Relaxed surfaces of RuGa (Pm-3m)

Miller indices refer to the conventional cell with roughly a = 3.0 Å. A slab's termination, or an adsorbate's site, needn't be the most stable one. Unless it was free, the lattice is the bulk crystal's, which may come from another functional.

A (110) slab with F added as an adsorbate (FGa8Ru8), relaxed in RPBE with the first 8 atoms held:
17
Lattice="3.0478 4.3103 0 -3.0478 4.3103 0 0 0 20.8854" pbc="T T F"
Ga -1.524 2.155 5.869
Ga 1.524 2.155 5.869
Ru 0 0 6.047
Ru 0 4.31 6.047
Ru 0 2.155 8.132
Ga -1.524 4.31 8.135
Ga 1.524 4.31 8.135
Ru 0 6.465 8.132
Ru 0 -0.001 10.263
Ga -1.493 2.155 10.259
Ga 1.493 2.155 10.259
Ru 0 4.311 10.263
Ru 0 6.465 12.291
Ru 0 2.155 12.503
Ga -1.524 4.31 12.471
Ga 1.524 4.31 12.471
F 0 2.155 14.46

A (110) slab with F added as an adsorbate (FGa8Ru8), relaxed in RPBE with the first 8 atoms held:
17
Lattice="3.0478 4.3103 0 -3.0478 4.3103 0 0 0 20.8854" pbc="T T F"
Ga -1.524 2.155 5.869
Ga 1.524 2.155 5.869
Ru 0 0 6.047
Ru 0 4.31 6.047
Ru 0 2.155 8.132
Ga -1.524 4.31 8.135
Ga 1.524 4.31 8.135
Ru 0 6.465 8.132
Ga -1.505 6.456 10.179
Ru -3.027 4.301 10.298
Ru -0.02 4.278 10.303
Ga 1.497 6.442 10.27
Ru 0.125 2.207 12.262
Ru -0.163 6.543 12.327
Ga 1.524 4.492 12.484
Ga -1.527 4.126 12.668
F -1.1 5.319 14.158
